Relaxed point defects in LiSbGe3Te5 (P1)

Each is one defect in a periodic cell, named by the atoms that it adds and removes. Nearby atoms may have rearranged, and its site needn't be the most stable one. Unless it was free, the lattice is the bulk crystal's, which may come from another functional.

Li in place of one Te atom (Ge15Li6Sb5Te24, charge +3), loosely relaxed in r2SCAN:
50
Lattice="5.7385 -7.1073 6.7696 9.1668 0.2536 -6.7568 6.2249 6.9817 6.6339" pbc="T T T"
Te 9.11 -1.28 -3.97
Sb 9.392 1.889 -2.853
Te 12.23 1.565 -2.832
Ge 12.113 4.83 -1.476
Te 12.102 -2.622 -1.323
Ge 9.261 -2.341 -1.34
Li 13.906 2.46 -0.734
Li 6.148 0.328 -0.172
Li 12.045 0.282 -0.063
Te 3.07 -0.037 0.024
Te 9.099 0.046 0.026
Te 8.952 -4.116 1.249
Te 6.113 2.91 1.199
Te 12.068 3.003 1.239
Te 15.003 -3.985 1.298
Ge 12.158 -3.852 1.345
Ge 9.252 3.134 1.32
Ge 15.505 3.235 1.469
Ge 15.197 -1.064 2.513
Ge 12.376 5.989 2.48
Ge 3.014 -1.232 2.589
Ge 9.156 -1.16 2.571
Te 9.29 5.636 2.639
Te 5.995 -1.489 2.69
Te 12.039 -1.395 2.707
Sb 6.329 1.327 3.505
Te 15.238 1.657 3.702
Sb 12.307 1.769 3.774
Sb 18.454 1.843 3.831
Sb 9.08 -5.299 3.923
Te 9.128 1.366 3.903
Te 11.941 -5.551 3.967
Ge 6.081 -2.606 5.339
Ge 12.063 -2.435 5.275
Te 12.193 4.259 5.321
Ge 9.394 4.542 5.296
Te 8.968 -2.796 5.419
Te 15.028 -2.671 5.412
Li 8.994 0.264 6.608
Li 5.902 -6.775 6.74
Te 6 -0.218 6.719
Te 12.005 0.004 6.744
Te 18.174 0.038 6.661
Li 15.206 0.202 6.87
Ge 12.402 2.922 7.906
Te 9.076 2.787 7.982
Ge 8.988 -4.058 8.115
Ge 12.12 -1.148 9.258
Te 8.905 -1.578 9.472
Te 12.14 1.319 10.64

Li in place of one Te atom (Ge15Li6Sb5Te24, charge -1), relaxed in r2SCAN:
50
Lattice="5.7385 -7.1073 6.7696 9.1668 0.2536 -6.7568 6.2249 6.9817 6.6339" pbc="T T T"
Te 9.11 -1.282 -3.985
Te 12.286 1.585 -2.79
Sb 9.388 1.728 -2.74
Ge 9.185 -2.347 -1.438
Ge 12.567 4.676 -1.411
Te 12.034 -2.572 -1.208
Li 12.29 0.371 -0.033
Li 6.311 -0.243 0.107
Te 3.1 -0.035 0.067
Te 9.174 0.067 0.072
Te 15.233 0.085 0.141
Te 8.995 -4.095 1.275
Ge 15.145 2.638 1.309
Te 12.229 2.879 1.286
Te 15.053 -3.983 1.396
Ge 12.046 -3.988 1.468
Ge 9.111 3.015 1.517
Sb 6.218 2.94 2.228
Ge 3.031 -1.238 2.642
Ge 15.179 -1.115 2.625
Ge 12.402 5.844 2.602
Te 9.282 5.601 2.701
Te 5.977 -1.441 2.755
Ge 9.106 -1.176 2.757
Te 12.07 -1.523 2.871
Sb 8.956 -5.335 3.817
Te 15.222 1.529 3.94
Sb 12.071 1.584 3.928
Sb 18.305 1.91 3.911
Te 9.137 1.389 4.019
Te 11.929 -5.679 4.091
Te 6.159 3.75 5.015
Ge 6.052 -2.836 5.254
Te 12.207 4.211 5.327
Ge 9.393 4.541 5.291
Te 8.88 -2.745 5.381
Ge 12.258 -2.485 5.46
Te 15.01 -2.793 5.561
Li 10.546 -4.714 6.38
Te 18.291 -0.013 6.749
Li 9.088 0.195 6.701
Li 15.24 0.201 6.664
Li 5.87 -6.785 6.768
Te 12.127 -0.091 6.759
Te 9.137 2.806 8.025
Ge 12.12 3.043 8.129
Ge 8.923 -4.083 8.49
Ge 12.014 -1.436 9.327
Te 8.96 -1.564 9.544
Te 12.113 1.562 10.733

Li in place of one Te atom (Ge15Li6Sb5Te24, charge -3), relaxed in r2SCAN:
50
Lattice="5.7385 -7.1073 6.7696 9.1668 0.2536 -6.7568 6.2249 6.9817 6.6339" pbc="T T T"
Te 9.075 -1.219 -4.01
Sb 9.081 1.814 -2.807
Te 12.157 1.707 -2.745
Ge 12.482 4.519 -1.663
Te 11.984 -2.623 -1.177
Ge 9.105 -2.556 -1.058
Li 6.131 0.416 -0.058
Li 12.133 0.413 -0.133
Te 3.125 -0.025 0.078
Te 9.06 -0.017 0.105
Te 15.118 0.183 0.057
Li 10.889 5.081 0.55
Te 14.921 -4.035 1.338
Te 6.097 2.928 1.281
Te 12.229 2.853 1.282
Ge 15.269 3.265 1.335
Te 8.914 -3.979 1.436
Ge 11.99 -3.941 1.406
Ge 9.066 3.178 1.552
Ge 2.996 -1.208 2.56
Ge 9.021 -1.183 2.679
Ge 15.108 -1.068 2.679
Sb 9.236 5.72 2.716
Ge 12.417 6.19 2.671
Te 5.966 -1.443 2.81
Te 11.963 -1.361 2.755
Sb 6.147 1.661 3.903
Sb 12.315 1.747 3.928
Sb 18.495 1.896 3.9
Te 9.07 1.469 3.963
Te 15.193 1.505 3.988
Te 11.798 -5.49 4.073
Ge 9.339 4.598 5.223
Te 14.836 -2.692 5.381
Ge 6.173 -2.483 5.448
Ge 12.002 -2.365 5.385
Te 6.105 4.223 5.36
Te 12.181 4.304 5.362
Te 8.916 -2.707 5.476
Li 9.043 0.043 6.6
Te 18.13 0.144 6.741
Li 15.098 0.56 6.742
Te 12.066 0.042 6.796
Li 5.863 -6.903 6.877
Ge 8.886 -3.985 8.014
Te 9.106 2.867 8.029
Ge 12.319 3.083 8.038
Ge 12.196 -1.114 9.415
Te 8.857 -1.566 9.453
Te 12.2 1.356 10.76

Li in place of one Te atom (Ge15Li6Sb5Te24, charge +4, atomic moments summing to 0.6 μB), loosely relaxed in r2SCAN:
50
Lattice="5.7385 -7.1073 6.7696 9.1668 0.2536 -6.7568 6.2249 6.9817 6.6339" pbc="T T T"
Te 9.115 -1.28 -3.968
Sb 9.388 1.884 -2.861
Te 12.228 1.562 -2.838
Ge 12.114 4.818 -1.475
Te 12.093 -2.602 -1.323
Ge 9.267 -2.332 -1.331
Li 13.915 2.458 -0.733
Li 6.142 0.325 -0.173
Li 12.046 0.282 -0.059
Te 3.052 -0.039 0.02
Te 15.156 0.025 -0.034
Te 9.097 0.064 0.031
Te 8.957 -4.106 1.249
Te 6.119 2.908 1.198
Te 12.064 3.017 1.244
Te 15.001 -3.993 1.293
Ge 9.263 3.12 1.322
Ge 12.162 -3.842 1.357
Ge 15.505 3.226 1.478
Ge 15.203 -1.086 2.493
Ge 12.395 5.996 2.469
Ge 3.013 -1.229 2.59
Ge 9.142 -1.154 2.557
Te 5.991 -1.479 2.702
Te 12.041 -1.395 2.724
Te 9.302 5.607 2.657
Sb 6.324 1.325 3.506
Te 15.216 1.64 3.704
Sb 12.302 1.76 3.774
Sb 18.439 1.858 3.838
Sb 9.084 -5.274 3.931
Te 9.133 1.365 3.913
Te 11.936 -5.552 3.963
Ge 6.105 -2.614 5.346
Ge 12.077 -2.422 5.286
Te 12.193 4.268 5.309
Ge 9.415 4.541 5.292
Te 8.98 -2.785 5.436
Te 15.032 -2.699 5.434
Li 8.989 0.267 6.62
Li 5.883 -6.789 6.734
Te 11.997 0.024 6.734
Te 18.153 0.033 6.653
Li 15.192 0.21 6.838
Ge 12.404 2.945 7.894
Te 9.074 2.81 7.986
Ge 9.009 -4.074 8.111
Ge 12.139 -1.135 9.223
Te 8.924 -1.603 9.473
Te 12.113 1.301 10.63

Li in place of one Te atom (Ge15Li6Sb5Te24, charge -2, atomic moments summing to 0.6 μB), relaxed in r2SCAN:
50
Lattice="5.7385 -7.1073 6.7696 9.1668 0.2536 -6.7568 6.2249 6.9817 6.6339" pbc="T T T"
Te 9.113 -1.298 -3.96
Te 12.354 1.621 -2.802
Sb 9.43 1.724 -2.763
Ge 9.187 -2.347 -1.427
Ge 12.627 4.732 -1.276
Te 12.034 -2.593 -1.228
Li 12.319 0.384 -0.012
Te 3.089 -0.058 0.084
Te 9.264 0.09 0.06
Te 15.241 0.137 0.125
Li 6.378 -0.003 0.2
Ge 15.172 2.833 1.238
Te 8.95 -4.096 1.27
Te 12.259 2.913 1.305
Te 15.064 -4.042 1.357
Sb 6.267 2.923 1.436
Ge 9.16 2.977 1.385
Ge 12.096 -3.967 1.475
Ge 15.171 -1.05 2.614
Ge 12.387 5.867 2.622
Te 5.971 -1.456 2.738
Ge 3.082 -1.217 2.665
Te 9.27 5.569 2.737
Ge 9.164 -1.16 2.804
Te 12.06 -1.516 2.899
Sb 8.881 -5.445 3.722
Sb 18.28 1.886 3.9
Te 11.95 -5.653 4.048
Te 9.078 1.41 4.001
Te 15.184 1.505 3.988
Sb 12.075 1.589 3.971
Ge 6.074 -2.816 5.299
Ge 9.365 4.517 5.342
Te 8.876 -2.737 5.372
Te 6.181 4.192 5.43
Te 12.19 4.221 5.381
Te 15.037 -2.796 5.54
Ge 12.291 -2.564 5.685
Li 10.374 -4.877 6.172
Li 15.147 0.236 6.639
Li 6.309 6.965 6.553
Li 9.095 0.163 6.674
Te 18.112 0.035 6.833
Te 12.109 -0.118 6.86
Te 9.131 2.783 8.02
Ge 12.127 3.028 8.113
Ge 8.972 -4.05 8.435
Ge 11.981 -1.741 9.469
Te 8.993 -1.573 9.591
Te 12.097 1.517 10.758

Ge in place of one Li atom (Ge16Li4Sb5Te25, charge +1), relaxed in r2SCAN:
50
Lattice="5.7385 -7.1073 6.7696 9.1668 0.2536 -6.7568 6.2249 6.9817 6.6339" pbc="T T T"
Te 9.054 -1.307 -4.034
Te 12.227 1.538 -2.795
Sb 9.367 1.798 -2.823
Ge 12.442 4.694 -1.464
Ge 9.164 -2.387 -1.377
Te 11.995 -2.665 -1.32
Li 6.229 0.322 -0.103
Li 12.218 0.393 -0.1
Te 3.027 -0.085 0.046
Te 9.129 -0.009 0.012
Te 15.164 0.075 -0.021
Te 14.951 -4.121 1.248
Te 6.112 2.845 1.231
Te 12.164 2.94 1.214
Ge 15.363 3.191 1.241
Te 8.878 -4.151 1.255
Ge 12.032 -3.929 1.34
Ge 9.301 3.1 1.287
Ge 12.384 5.941 2.488
Ge 3.027 -1.267 2.646
Ge 9.119 -1.167 2.603
Ge 15.177 -1.03 2.561
Te 5.946 -1.5 2.697
Te 12.016 -1.448 2.701
Te 9.226 5.549 2.655
Sb 12.287 1.749 3.816
Sb 18.321 1.81 3.836
Sb 9.024 -5.33 3.89
Te 9.118 1.349 3.949
Te 15.178 1.419 3.939
Sb 6.255 1.663 3.862
Te 11.896 -5.637 3.992
Ge 6.074 -2.581 5.335
Ge 12.124 -2.517 5.326
Te 12.178 4.257 5.348
Ge 9.308 4.474 5.265
Te 8.904 -2.837 5.398
Te 14.964 -2.781 5.394
Te 6.129 4.171 5.357
Li 9.105 0.205 6.631
Li 15.064 0.281 6.613
Ge 5.831 -6.922 6.728
Te 12.043 -0.136 6.729
Te 18.023 -0.008 6.689
Te 9.06 2.738 7.967
Ge 12.25 3.054 7.976
Ge 8.997 -4.086 8.089
Ge 12.061 -1.337 9.283
Te 8.912 -1.617 9.446
Te 12.077 1.224 10.687

Ge in place of one Li atom (Ge16Li4Sb5Te25, charge +3), relaxed in r2SCAN:
50
Lattice="5.7385 -7.1073 6.7696 9.1668 0.2536 -6.7568 6.2249 6.9817 6.6339" pbc="T T T"
Te 9.063 -1.339 -4.07
Te 12.194 1.548 -2.877
Sb 9.353 1.813 -2.773
Te 12.002 -2.622 -1.411
Ge 9.191 -2.35 -1.421
Ge 12.485 4.659 -1.398
Te 9.15 0.022 -0.053
Li 6.277 0.339 -0.132
Li 12.224 0.393 -0.079
Te 3.001 -0.064 -0.018
Te 8.846 -4.142 1.21
Te 14.922 -4.079 1.212
Te 6.095 2.836 1.242
Ge 12.048 -3.839 1.342
Te 12.155 2.926 1.252
Ge 9.293 3.049 1.326
Ge 15.387 3.146 1.254
Ge 12.427 5.92 2.449
Te 5.944 -1.458 2.65
Ge 3.061 -1.243 2.596
Ge 9.099 -1.171 2.641
Ge 15.17 -1.046 2.585
Te 11.988 -1.433 2.721
Te 9.205 5.466 2.731
Sb 12.315 1.732 3.845
Sb 18.331 1.803 3.841
Te 11.834 -5.585 3.864
Sb 9.008 -5.274 3.897
Sb 6.265 1.654 3.901
Te 9.098 1.322 3.955
Te 15.166 1.408 3.961
Te 8.893 -2.773 5.328
Ge 6.069 -2.555 5.328
Ge 9.346 4.486 5.321
Te 14.959 -2.786 5.432
Ge 12.137 -2.561 5.364
Te 6.158 4.122 5.427
Te 12.2 4.267 5.355
Li 9.11 0.178 6.639
Li 15.034 0.254 6.609
Ge 5.81 -6.874 6.706
Te 6.02 -0.172 6.749
Te 18.041 -0.054 6.686
Te 12.057 -0.191 6.757
Te 9.048 2.71 7.96
Ge 12.279 3.107 7.978
Ge 8.992 -4.077 8.145
Ge 12.057 -1.386 9.274
Te 8.888 -1.658 9.535
Te 12.038 1.245 10.653

Ge in place of one Te atom (Ge16Li5Sb5Te24, charge +2), relaxed in r2SCAN:
50
Lattice="5.7385 -7.1073 6.7696 9.1668 0.2536 -6.7568 6.2249 6.9817 6.6339" pbc="T T T"
Te 9.09 -1.312 -4.009
Te 12.253 1.532 -2.785
Sb 9.359 1.916 -2.832
Ge 9.196 -2.4 -1.356
Te 11.997 -2.653 -1.319
Ge 12.913 4.764 -1.3
Li 12.186 0.37 -0.076
Te 9.055 -0.012 -0.007
Li 6.126 0.308 -0.048
Te 3.007 -0.045 0.054
Te 8.844 -4.223 1.204
Te 12.074 2.948 1.158
Te 14.967 -4.05 1.289
Ge 12.145 -3.904 1.339
Te 6.11 2.832 1.298
Ge 9.269 3.057 1.287
Ge 15.582 3.366 1.253
Ge 15.041 -1.099 2.436
Ge 3.049 -1.211 2.648
Ge 9.022 -1.183 2.576
Te 9.237 5.521 2.648
Ge 12.329 5.884 2.566
Te 5.987 -1.523 2.691
Te 12.066 -1.457 2.703
Te 15.068 1.605 3.497
Sb 12.182 1.751 3.787
Sb 9.014 -5.324 3.905
Te 9.066 1.288 3.933
Sb 18.341 1.773 3.896
Te 11.874 -5.661 3.998
Sb 6.228 1.775 4.01
Ge 6.085 -2.645 5.296
Ge 12.111 -2.573 5.337
Ge 9.198 4.595 5.31
Te 8.897 -2.862 5.426
Te 12.011 4.234 5.358
Te 14.917 -2.748 5.468
Ge 6.274 4.019 5.56
Li 9.045 0.209 6.563
Li 5.788 -6.913 6.747
Te 5.999 -0.253 6.667
Te 12.022 -0.13 6.665
Te 18.021 -0.064 6.749
Li 15.064 0.17 6.704
Te 9.093 2.678 7.985
Ge 12.252 3.017 8.015
Ge 9.05 -4.146 8.182
Ge 12.025 -1.243 9.175
Te 9.079 -1.761 9.69
Te 12.005 1.176 10.689

Ge in place of one Te atom (Ge16Li5Sb5Te24, charge +4), relaxed in r2SCAN:
50
Lattice="5.7385 -7.1073 6.7696 9.1668 0.2536 -6.7568 6.2249 6.9817 6.6339" pbc="T T T"
Te 9.087 -1.346 -3.956
Te 12.259 1.487 -2.852
Sb 9.383 1.927 -2.946
Ge 9.215 -2.372 -1.369
Ge 12.489 4.626 -1.399
Te 12.037 -2.673 -1.277
Li 6.437 0.097 -0.166
Li 14.838 -6.593 -0.026
Te 9.248 0.043 -0.024
Li 12.306 0.364 0.03
Te 2.804 -0.198 0.084
Te 15.044 -4.016 1.155
Te 12.212 2.974 1.205
Te 8.983 -4.108 1.321
Ge 9.441 3.168 1.276
Ge 15.384 3.207 1.342
Ge 11.871 -3.86 1.365
Ge 4.377 1.544 1.524
Ge 9.09 -1.099 2.51
Ge 12.368 5.984 2.536
Ge 2.936 -1.469 2.614
Te 5.946 -1.49 2.617
Te 11.986 -1.439 2.747
Te 9.32 5.618 2.677
Ge 15.234 -1.074 2.773
Te 9.139 1.519 3.782
Sb 9.094 -5.337 3.91
Te 15.226 1.464 3.938
Sb 12.375 1.724 3.901
Sb 18.419 1.817 3.877
Te 11.955 -5.618 4.107
Sb 6.32 1.546 4.251
Te 15.064 -2.622 5.22
Ge 6.078 -2.479 5.186
Ge 9.424 4.391 5.203
Te 8.894 -2.712 5.308
Ge 12.189 -2.466 5.303
Te 6.166 4.135 5.418
Te 12.223 4.244 5.37
Te 6.131 -0.101 6.639
Li 15.214 0.317 6.649
Te 12.17 -0.037 6.665
Te 18.16 -0.036 6.697
Li 9.265 0.2 6.657
Ge 8.503 -3.705 7.8
Te 9.128 2.798 7.99
Ge 12.178 3.001 7.984
Ge 12.148 -1.236 9.243
Te 8.916 -1.603 9.411
Te 12.117 1.157 10.637

Ge in place of one Te atom (Ge16Li5Sb5Te24, charge +6), relaxed in r2SCAN:
50
Lattice="5.7385 -7.1073 6.7696 9.1668 0.2536 -6.7568 6.2249 6.9817 6.6339" pbc="T T T"
Te 9.214 -1.315 -3.949
Sb 9.189 1.847 -2.778
Te 12.109 1.57 -2.737
Ge 9.354 -2.295 -1.392
Te 12.19 -2.649 -1.279
Ge 12.473 4.718 -1.293
Li 6.329 0.081 -0.207
Te 2.97 -0.072 -0.014
Te 9.154 0.082 -0.005
Li 12.266 0.369 0.068
Ge 4.491 2.266 0.34
Te 8.956 -4.12 1.154
Te 12.184 2.933 1.24
Te 15.055 -4.087 1.313
Ge 11.88 -3.871 1.367
Ge 9.418 3.066 1.353
Ge 15.432 3.194 1.364
Ge 3.057 -1.266 2.533
Ge 9.087 -1.113 2.511
Ge 12.415 5.931 2.514
Te 12.017 -1.377 2.592
Te 9.372 5.573 2.644
Te 6.067 -1.575 2.694
Ge 15.178 -1.102 2.865
Sb 9.005 -5.381 3.7
Sb 18.413 1.858 3.815
Te 9.055 1.449 3.867
Sb 12.362 1.759 3.865
Te 11.902 -5.6 3.979
Te 15.215 1.455 3.971
Sb 6.202 1.538 4.275
Ge 12.112 -2.298 5.126
Ge 9.466 4.477 5.174
Te 14.95 -2.687 5.326
Ge 6.112 -2.538 5.294
Te 9.13 -2.99 5.375
Te 12.242 4.24 5.359
Te 6.101 4.102 5.48
Te 6.139 -0.122 6.639
Li 15.186 0.255 6.622
Li 5.761 -6.838 6.696
Te 12.058 -0.081 6.702
Li 9.157 0.21 6.674
Te 18.19 -0.005 6.771
Ge 12.242 2.991 7.94
Te 9.114 2.81 7.98
Ge 8.487 -4.114 8.721
Ge 12.138 -1.312 9.235
Te 8.903 -1.643 9.587
Te 12.12 1.087 10.592

Ge in place of one Te atom (Ge16Li5Sb5Te24, charge -2), relaxed in r2SCAN:
50
Lattice="5.7385 -7.1073 6.7696 9.1668 0.2536 -6.7568 6.2249 6.9817 6.6339" pbc="T T T"
Te 9.054 -1.342 -4.039
Sb 9.361 1.818 -2.913
Te 12.251 1.533 -2.8
Ge 9.109 -2.446 -1.416
Ge 12.782 4.662 -1.438
Te 11.973 -2.678 -1.331
Li 6.127 0.3 -0.059
Li 12.224 0.382 -0.098
Te 3.015 -0.081 0.04
Te 9.091 -0.032 -0.014
Ge 15.362 3.375 0.912
Te 14.944 -4.105 1.243
Te 6.106 2.832 1.233
Te 12.21 2.926 1.2
Te 8.899 -4.173 1.265
Ge 12.064 -3.938 1.327
Ge 9.343 3.091 1.262
Ge 12.367 5.888 2.529
Ge 3.057 -1.24 2.614
Ge 9.114 -1.16 2.581
Ge 15.181 -1.07 2.591
Te 9.22 5.544 2.643
Te 5.941 -1.531 2.7
Te 12.025 -1.455 2.686
Sb 18.312 1.816 3.774
Sb 9.008 -5.357 3.873
Te 9.121 1.347 3.941
Sb 12.282 1.715 3.908
Te 11.896 -5.67 4.006
Te 15.176 1.391 3.957
Sb 6.246 1.886 4.001
Ge 6.066 -2.563 5.344
Te 12.112 4.212 5.346
Ge 6.244 4.264 5.265
Ge 9.016 4.526 5.272
Te 8.892 -2.84 5.383
Te 14.992 -2.777 5.38
Ge 12.168 -2.522 5.382
Li 15.157 0.265 6.571
Li 5.795 -6.925 6.707
Te 6.025 -0.178 6.744
Te 18.136 -0.06 6.72
Li 9.152 0.182 6.652
Te 12.063 -0.158 6.763
Te 9.094 2.76 7.897
Ge 12.184 2.999 7.989
Ge 9.008 -4.061 8.065
Te 8.947 -1.605 9.43
Ge 12.037 -1.36 9.549
Te 12.038 1.231 10.688

Sb in place of one Li atom (Ge15Li4Sb6Te25, charge +2), loosely relaxed in r2SCAN:
50
Lattice="5.7385 -7.1073 6.7696 9.1668 0.2536 -6.7568 6.2249 6.9817 6.6339" pbc="T T T"
Te 9.036 -1.321 -4.017
Te 12.23 1.545 -2.803
Sb 9.378 1.782 -2.753
Ge 12.427 4.678 -1.486
Te 11.995 -2.653 -1.328
Ge 9.183 -2.392 -1.324
Li 6.317 0.325 -0.118
Li 12.236 0.401 -0.095
Te 3.081 -0.1 0.047
Te 9.166 -0.002 0.028
Te 15.165 0.082 -0.023
Te 8.874 -4.149 1.246
Te 6.117 2.84 1.231
Te 12.168 2.954 1.209
Ge 15.354 3.175 1.229
Te 14.943 -4.047 1.311
Ge 9.305 3.11 1.288
Ge 11.999 -3.92 1.362
Ge 12.363 5.934 2.494
Ge 9.14 -1.17 2.64
Ge 15.193 -0.999 2.56
Te 9.225 5.553 2.645
Te 5.942 -1.5 2.695
Te 12.018 -1.45 2.719
Ge 3.033 -1.297 2.676
Sb 6.267 1.612 3.834
Sb 12.288 1.76 3.796
Sb 18.288 1.823 3.817
Sb 9.027 -5.33 3.904
Te 15.173 1.426 3.943
Te 11.896 -5.625 3.973
Te 9.127 1.343 3.969
Ge 9.312 4.456 5.236
Ge 6.082 -2.586 5.338
Ge 12.12 -2.527 5.329
Te 6.12 4.121 5.34
Te 12.176 4.275 5.322
Te 8.907 -2.837 5.39
Te 14.968 -2.775 5.409
Li 9.098 0.204 6.642
Li 14.982 0.292 6.612
Te 12.029 -0.149 6.721
Te 17.994 -0.01 6.679
Sb 5.805 -6.943 6.757
Ge 12.249 3.076 7.943
Te 9.053 2.75 7.959
Ge 9.002 -4.093 8.104
Ge 12.055 -1.365 9.247
Te 8.916 -1.619 9.442
Te 12.076 1.267 10.597

Sb in place of one Te atom (Ge15Li5Sb6Te24, charge +1), relaxed in r2SCAN:
50
Lattice="5.7385 -7.1073 6.7696 9.1668 0.2536 -6.7568 6.2249 6.9817 6.6339" pbc="T T T"
Te 9.051 -1.288 -3.996
Sb 9.383 1.875 -2.854
Te 12.231 1.519 -2.765
Ge 9.157 -2.404 -1.351
Ge 12.696 4.754 -1.375
Te 12 -2.641 -1.317
Li 6.132 0.307 -0.064
Li 12.229 0.373 -0.079
Te 3.018 -0.063 0.039
Te 9.086 -0.012 0.014
Te 6.074 2.821 1.248
Te 12.12 2.947 1.161
Ge 15.482 3.359 1.22
Te 8.86 -4.153 1.259
Te 14.932 -4.047 1.289
Ge 9.293 3.107 1.273
Ge 12.083 -3.879 1.365
Ge 15.154 -1.089 2.545
Ge 12.353 5.91 2.527
Ge 3.048 -1.23 2.637
Ge 9.088 -1.165 2.587
Te 9.22 5.572 2.624
Te 5.945 -1.515 2.747
Te 11.986 -1.442 2.725
Te 15.12 1.532 3.747
Sb 12.29 1.774 3.816
Sb 9.024 -5.34 3.932
Te 9.087 1.359 3.918
Sb 6.255 1.742 3.91
Sb 18.356 1.834 3.862
Te 11.872 -5.657 3.98
Ge 12.138 -2.545 5.339
Te 12.198 4.285 5.308
Ge 9.347 4.544 5.278
Te 14.941 -2.746 5.42
Ge 6.065 -2.607 5.37
Sb 6.248 4.217 5.389
Te 8.889 -2.86 5.459
Li 9.073 0.229 6.551
Li 15.113 0.285 6.584
Li 5.8 -6.829 6.733
Te 6.051 -0.219 6.74
Te 12.021 -0.156 6.725
Te 18.06 -0.006 6.697
Te 9.039 2.742 7.928
Ge 12.271 3.05 8.038
Ge 8.983 -4.143 8.135
Ge 12.037 -1.274 9.296
Te 8.901 -1.706 9.581
Te 12.009 1.267 10.63

Te in place of one Li atom (Ge15Li4Sb5Te26, charge +1), loosely relaxed in r2SCAN:
50
Lattice="5.7385 -7.1073 6.7696 9.1668 0.2536 -6.7568 6.2249 6.9817 6.6339" pbc="T T T"
Te 9.038 -1.323 -4.024
Te 12.226 1.529 -2.819
Sb 9.384 1.924 -2.818
Ge 12.469 4.62 -1.509
Te 12.012 -2.644 -1.356
Ge 9.206 -2.511 -1.314
Li 6.397 0.307 -0.141
Li 12.227 0.382 -0.118
Te 3.012 -0.129 0.017
Te 9.204 -0.023 0.026
Te 15.156 0.065 -0.006
Te 6.106 2.783 1.191
Te 12.165 2.941 1.207
Ge 15.344 3.145 1.249
Te 8.884 -4.164 1.251
Ge 9.291 3.036 1.299
Ge 12.116 -3.819 1.408
Te 14.985 -3.662 1.482
Ge 12.369 5.926 2.499
Ge 9.133 -1.156 2.6
Ge 15.153 -1.113 2.592
Te 9.219 5.525 2.633
Te 5.939 -1.512 2.683
Ge 3.017 -1.312 2.687
Te 12.027 -1.386 2.779
Sb 6.236 1.572 3.826
Sb 12.319 1.819 3.815
Sb 18.257 1.784 3.795
Te 11.895 -5.611 3.932
Sb 9.028 -5.364 3.924
Te 9.117 1.315 3.956
Te 15.176 1.609 3.996
Ge 9.287 4.444 5.219
Ge 6.086 -2.562 5.343
Te 6.15 4.045 5.288
Te 8.906 -2.839 5.392
Ge 12.125 -2.515 5.372
Te 12.166 4.347 5.36
Te 14.984 -2.695 5.487
Te 18.066 -0.044 6.648
Li 9.059 0.178 6.632
Li 14.915 0.308 6.571
Te 11.992 -0.141 6.748
Te 9.039 2.724 7.949
Ge 12.254 3.085 7.953
Ge 8.993 -4.089 8.06
Ge 12.035 -1.368 9.265
Te 8.924 -1.641 9.438
Te 12.062 1.229 10.559
Te 11.973 -0.113 13.34

Te in place of one Li atom (Ge15Li4Sb5Te26, charge +3), relaxed in r2SCAN:
50
Lattice="5.7385 -7.1073 6.7696 9.1668 0.2536 -6.7568 6.2249 6.9817 6.6339" pbc="T T T"
Te 9.019 -1.336 -3.997
Te 12.235 1.558 -2.817
Sb 9.387 1.756 -2.675
Ge 12.431 4.674 -1.495
Te 11.997 -2.651 -1.339
Ge 9.219 -2.386 -1.292
Li 6.395 0.329 -0.118
Li 12.25 0.405 -0.091
Te 9.204 -0.003 0.035
Te 3.078 -0.109 0.055
Te 8.869 -4.162 1.236
Te 6.115 2.839 1.244
Te 12.173 2.961 1.21
Ge 15.343 3.17 1.215
Ge 9.312 3.116 1.296
Te 14.934 -4.003 1.355
Ge 11.976 -3.932 1.377
Ge 15.212 -1.018 2.518
Ge 12.34 5.929 2.487
Te 9.224 5.556 2.635
Te 5.928 -1.489 2.675
Te 12.012 -1.466 2.731
Ge 3.027 -1.324 2.695
Ge 9.151 -1.181 2.683
Sb 12.279 1.759 3.787
Sb 18.283 1.827 3.806
Sb 9.022 -5.335 3.916
Te 15.169 1.379 3.938
Sb 6.277 1.623 3.852
Te 11.888 -5.618 3.957
Te 9.123 1.334 3.988
Ge 9.299 4.444 5.215
Ge 6.088 -2.603 5.314
Ge 12.119 -2.539 5.332
Te 6.115 4.128 5.34
Te 12.163 4.293 5.305
Te 8.906 -2.83 5.367
Te 14.965 -2.784 5.426
Li 9.096 0.2 6.649
Li 14.918 0.292 6.612
Te 5.993 -0.18 6.715
Te 12.018 -0.157 6.706
Te 18.021 0.005 6.665
Te 5.815 -6.878 6.799
Ge 12.238 3.097 7.95
Te 9.05 2.761 7.951
Ge 9.004 -4.107 8.121
Ge 12.054 -1.367 9.221
Te 8.92 -1.624 9.436
Te 12.075 1.318 10.504

Te in place of one Li atom (Ge15Li4Sb5Te26, charge -1), loosely relaxed in r2SCAN:
50
Lattice="5.7385 -7.1073 6.7696 9.1668 0.2536 -6.7568 6.2249 6.9817 6.6339" pbc="T T T"
Te 9.132 0.22 -6.649
Te 9.094 -1.485 -3.755
Sb 9.376 1.876 -2.91
Te 12.23 1.509 -2.833
Ge 12.476 4.673 -1.544
Ge 9.184 -2.644 -1.272
Te 12.03 -2.744 -1.227
Li 12.212 0.365 -0.15
Te 9.192 -0.063 0.019
Li 6.366 0.255 0.023
Te 2.995 -0.195 0.127
Te 6.122 2.829 1.197
Te 12.184 2.923 1.154
Ge 9.307 3.044 1.237
Ge 15.368 3.181 1.286
Te 8.916 -4.21 1.387
Ge 12.095 -3.877 1.373
Te 15.008 -3.692 1.398
Ge 15.153 -1.152 2.549
Te 9.229 5.602 2.501
Ge 9.118 -1.167 2.579
Te 5.94 -1.532 2.663
Ge 3.015 -1.362 2.681
Te 12.017 -1.417 2.719
Ge 12.379 5.85 2.663
Sb 6.219 1.669 3.843
Sb 18.303 1.735 3.821
Sb 12.303 1.809 3.807
Te 9.11 1.362 3.911
Sb 9.031 -5.445 3.974
Te 15.175 1.545 4.042
Te 11.899 -5.764 4.154
Ge 9.286 4.42 5.239
Te 12.129 4.372 5.203
Ge 6.101 -2.558 5.303
Ge 12.122 -2.535 5.32
Te 6.157 4.211 5.343
Te 8.929 -2.844 5.391
Te 14.988 -2.738 5.383
Te 18.1 0.023 6.57
Li 9.045 0.209 6.586
Te 5.99 -0.191 6.709
Te 11.979 -0.13 6.653
Li 14.937 0.247 6.683
Te 9.05 2.796 7.84
Ge 8.995 -4.08 8.023
Ge 12.2 2.979 8.036
Ge 12.066 -1.249 9.227
Te 8.919 -1.624 9.363
Te 12.04 1.413 10.34
